Relaxed structures from a DFT study of SiI2OCH3 adsorbed on Si-terminated HfSi(210) (axes b < c < a)

They can include metastable forms and reference structures, such as a clean host or a free molecule. Learned potentials proposed many of the starting structures, and made any amorphous part.

A slab (CH3Hf24I2OSi25), relaxed in rev-vdW-DF2 with the first 20 atoms held:
56
Lattice="11.48 0 0 -4.7718 9.3161 0 0 0 25" pbc="T T F"
Si 0.788 1.233 6
Si 4.815 4.577 6
Si -1.598 5.891 6
Si 2.429 9.235 6
Hf 9.566 1.217 6.156
Hf 3.223 2.393 6.156
Hf 7.18 5.875 6.156
Hf 0.837 7.051 6.156
Hf 6.514 2.595 6.669
Hf 0.172 3.771 6.669
Hf 4.129 7.253 6.669
Hf -2.214 8.428 6.669
Si 4.923 0.411 6.825
Si 8.95 3.754 6.825
Si 2.537 5.069 6.825
Si 6.564 8.412 6.825
Si 2.329 3.303 8.543
Si 7.395 4.618 8.543
Si -0.057 7.961 8.543
Si 5.009 9.276 8.543
Hf 2.309 9.283 8.741
Hf 0.737 1.111 8.756
Hf 4.69 4.608 8.759
Hf -1.645 5.772 8.751
Hf 4.034 1.35 9.248
Hf 9.177 2.488 9.245
Hf 1.643 5.995 9.218
Hf 6.8 7.133 9.234
Si 0.072 3.761 9.344
Si 6.462 2.526 9.416
Si 4.077 7.174 9.389
Si -2.311 8.428 9.351
Hf 2.239 3.369 11.178
Hf 7.38 4.557 11.193
Hf -0.157 8.021 11.175
Si 2.527 7.977 11.208
Hf 4.989 9.181 11.199
Si -2.508 6.749 11.332
Si -0.143 2.092 11.351
Si 4.956 3.354 11.383
Hf 1.594 0.102 11.641
Hf -0.8 4.751 11.614
Hf 6.752 1.214 11.804
Hf 4.337 5.958 11.799
Si 9.059 2.583 12.028
Si 1.562 5.887 12.018
Si 6.72 7.192 12
Si 3.966 1.235 12.062
Si 4.585 8.499 13.696
O 4.179 6.806 13.894
I 6.963 0.288 14.628
H 3.904 5.07 14.989
C 3.667 6.139 15.073
H 2.577 6.28 15.12
I 6.122 8.912 15.688
H 4.153 6.563 15.963

A slab (CH3Hf24I2OSi25), relaxed in rev-vdW-DF2 with the first 20 atoms held:
56
Lattice="11.48 0 0 -4.7718 9.3161 0 0 0 25" pbc="T T F"
Si 0.788 1.233 6
Si 4.815 4.577 6
Si -1.598 5.891 6
Si 2.429 9.235 6
Hf 9.566 1.217 6.156
Hf 3.223 2.393 6.156
Hf 7.18 5.875 6.156
Hf 0.837 7.051 6.156
Hf 6.514 2.595 6.669
Hf 0.172 3.771 6.669
Hf 4.129 7.253 6.669
Hf -2.214 8.428 6.669
Si 4.923 0.411 6.825
Si 8.95 3.754 6.825
Si 2.537 5.069 6.825
Si 6.564 8.412 6.825
Si 2.329 3.303 8.543
Si 7.395 4.618 8.543
Si -0.057 7.961 8.543
Si 5.009 9.276 8.543
Hf 4.683 4.618 8.746
Hf -1.641 5.768 8.748
Hf 0.742 1.116 8.757
Hf 2.304 9.272 8.751
Hf 4.032 1.343 9.229
Hf 9.182 2.487 9.235
Hf 1.648 5.994 9.233
Hf 6.792 7.139 9.232
Si 6.451 2.533 9.346
Si -2.309 8.423 9.331
Si 0.078 3.771 9.403
Si 4.071 7.179 9.39
Hf 7.384 4.535 11.179
Hf -0.139 8.035 11.158
Hf 4.995 9.202 11.174
Si -0.163 2.083 11.334
Si 4.951 3.328 11.308
Hf 2.221 3.35 11.346
Si -2.53 6.762 11.288
Si 2.595 8.02 11.342
Hf 1.597 0.101 11.6
Hf 6.729 1.251 11.613
Hf -0.86 4.753 11.777
Hf 4.406 5.912 11.764
Si 4.015 1.189 12.019
Si 9.017 2.492 12.015
Si 1.544 5.968 11.98
Si 6.706 7.247 12.016
O 2.074 3.435 13.645
Si 1.882 5.087 14.203
H 1.112 1.727 14.326
H 2.895 1.797 14.626
C 1.96 2.376 14.61
I -1.094 4.737 14.607
I 4.7 5.522 14.592
H 1.764 2.801 15.607

A slab (CH3Hf24I2OSi25), relaxed in rev-vdW-DF2 with the first 20 atoms held:
56
Lattice="11.48 0 0 -4.7718 9.3161 0 0 0 25" pbc="T T F"
Si 0.788 1.233 6
Si 4.815 4.577 6
Si -1.598 5.891 6
Si 2.429 9.235 6
Hf 9.566 1.217 6.156
Hf 3.223 2.393 6.156
Hf 7.18 5.875 6.156
Hf 0.837 7.051 6.156
Hf 6.514 2.595 6.669
Hf 0.172 3.771 6.669
Hf 4.129 7.253 6.669
Hf -2.214 8.428 6.669
Si 4.923 0.411 6.825
Si 8.95 3.754 6.825
Si 2.537 5.069 6.825
Si 6.564 8.412 6.825
Si 2.329 3.303 8.543
Si 7.395 4.618 8.543
Si -0.057 7.961 8.543
Si 5.009 9.276 8.543
Hf 2.307 9.268 8.743
Hf 0.749 1.108 8.752
Hf 4.687 4.61 8.752
Hf -1.65 5.773 8.777
Hf 4.03 1.339 9.233
Hf 9.178 2.489 9.222
Hf 1.642 6.012 9.229
Hf 6.805 7.145 9.256
Si 6.453 2.522 9.35
Si 0.08 3.778 9.388
Si 4.073 7.177 9.353
Si -2.304 8.428 9.403
Si -0.173 2.068 11.214
Hf 2.257 3.329 11.193
Hf 7.399 4.518 11.187
Hf -0.12 7.981 11.188
Hf 4.993 9.175 11.174
Si 2.583 7.974 11.333
Si 4.981 3.316 11.352
Si -2.514 6.736 11.388
Hf 6.76 1.229 11.609
Hf 4.367 5.891 11.629
Hf 1.578 0.133 11.816
Hf -0.774 4.725 11.793
Si 4.069 1.17 12.006
Si 9.049 2.492 12.014
Si 1.64 5.879 12.034
Si 6.663 7.182 12.068
Si 1.867 2.621 13.698
O 1.291 0.965 13.874
I -0.395 3.99 14.674
C 0.628 0.375 15.021
H 11.03 0.579 14.952
H -3.959 8.609 14.997
I 3.405 2.802 15.709
H 1.046 0.81 15.938

A slab (CH3Hf24I2OSi25), relaxed in rev-vdW-DF2 with the first 20 atoms held:
56
Lattice="11.48 0 0 -4.7718 9.3161 0 0 0 25" pbc="T T F"
Si 0.788 1.233 6
Si 4.815 4.577 6
Si -1.598 5.891 6
Si 2.429 9.235 6
Hf 9.566 1.217 6.156
Hf 3.223 2.393 6.156
Hf 7.18 5.875 6.156
Hf 0.837 7.051 6.156
Hf 6.514 2.595 6.669
Hf 0.172 3.771 6.669
Hf 4.129 7.253 6.669
Hf -2.214 8.428 6.669
Si 4.923 0.411 6.825
Si 8.95 3.754 6.825
Si 2.537 5.069 6.825
Si 6.564 8.412 6.825
Si 2.329 3.303 8.543
Si 7.395 4.618 8.543
Si -0.057 7.961 8.543
Si 5.009 9.276 8.543
Hf 0.764 1.095 8.716
Hf 4.683 4.63 8.735
Hf -1.647 5.761 8.761
Hf 2.298 9.279 8.753
Hf 4.03 1.337 9.236
Hf 9.185 2.48 9.213
Hf 1.642 6.018 9.207
Hf 6.798 7.133 9.247
Si -2.306 8.408 9.344
Si 6.464 2.521 9.361
Si 0.083 3.776 9.359
Si 4.071 7.192 9.368
Si 4.923 3.303 11.146
Si -0.127 2.032 11.154
Hf 7.384 4.494 11.247
Hf -0.151 8.025 11.172
Hf 5.014 9.181 11.18
Hf 2.219 3.397 11.33
Si 2.583 8.041 11.328
Si -2.519 6.711 11.363
Hf 1.601 0.069 11.611
Hf 6.74 1.304 11.723
Hf -0.753 4.714 11.722
Hf 4.329 5.886 11.755
Si 9.175 2.47 11.985
Si 1.561 6.013 11.954
Si 3.992 1.187 12.065
Si 6.68 7.205 12.052
Si 3.782 3.751 13.789
O 4.256 5.476 13.872
I 6.813 3.128 14.098
I 0.635 3.607 14.12
H 5.905 6.24 14.889
C 4.821 6.122 15.034
H 4.347 7.107 15.139
H 4.614 5.505 15.92

A slab (CH3Hf24I2OSi25), relaxed in rev-vdW-DF2 with the first 20 atoms held:
56
Lattice="11.48 0 0 -4.7718 9.3161 0 0 0 25" pbc="T T F"
Si 0.788 1.233 6
Si 4.815 4.577 6
Si -1.598 5.891 6
Si 2.429 9.235 6
Hf 9.566 1.217 6.156
Hf 3.223 2.393 6.156
Hf 7.18 5.875 6.156
Hf 0.837 7.051 6.156
Hf 6.514 2.595 6.669
Hf 0.172 3.771 6.669
Hf 4.129 7.253 6.669
Hf -2.214 8.428 6.669
Si 4.923 0.411 6.825
Si 8.95 3.754 6.825
Si 2.537 5.069 6.825
Si 6.564 8.412 6.825
Si 2.329 3.303 8.543
Si 7.395 4.618 8.543
Si -0.057 7.961 8.543
Si 5.009 9.276 8.543
Hf 4.686 4.61 8.75
Hf 2.306 9.27 8.742
Hf 0.747 1.11 8.756
Hf -1.648 5.771 8.771
Hf 4.031 1.339 9.237
Hf 9.181 2.487 9.227
Hf 1.642 6.009 9.23
Si 6.453 2.523 9.349
Hf 6.803 7.142 9.25
Si 0.08 3.772 9.391
Si 4.074 7.179 9.353
Si -2.305 8.426 9.399
Hf 2.247 3.339 11.21
Hf 7.394 4.516 11.182
Hf -0.121 7.99 11.183
Hf 4.998 9.177 11.179
Si -0.16 2.064 11.264
Si 4.976 3.313 11.344
Si 2.586 7.982 11.331
Si -2.519 6.73 11.367
Hf 6.751 1.234 11.612
Hf 4.363 5.89 11.627
Hf 1.585 0.101 11.786
Hf -0.781 4.738 11.78
Si 4.047 1.183 12.023
Si 9.05 2.497 12.019
Si 1.632 5.896 12.017
Si 6.66 7.163 12.052
Si 1.928 3.17 13.818
I 1.17 0.629 14.655
I -0.482 4.323 14.698
O 2.918 3.609 15.048
C 2.792 3.525 16.466
H 2.665 2.477 16.779
H 1.93 4.117 16.81
H 3.712 3.928 16.907
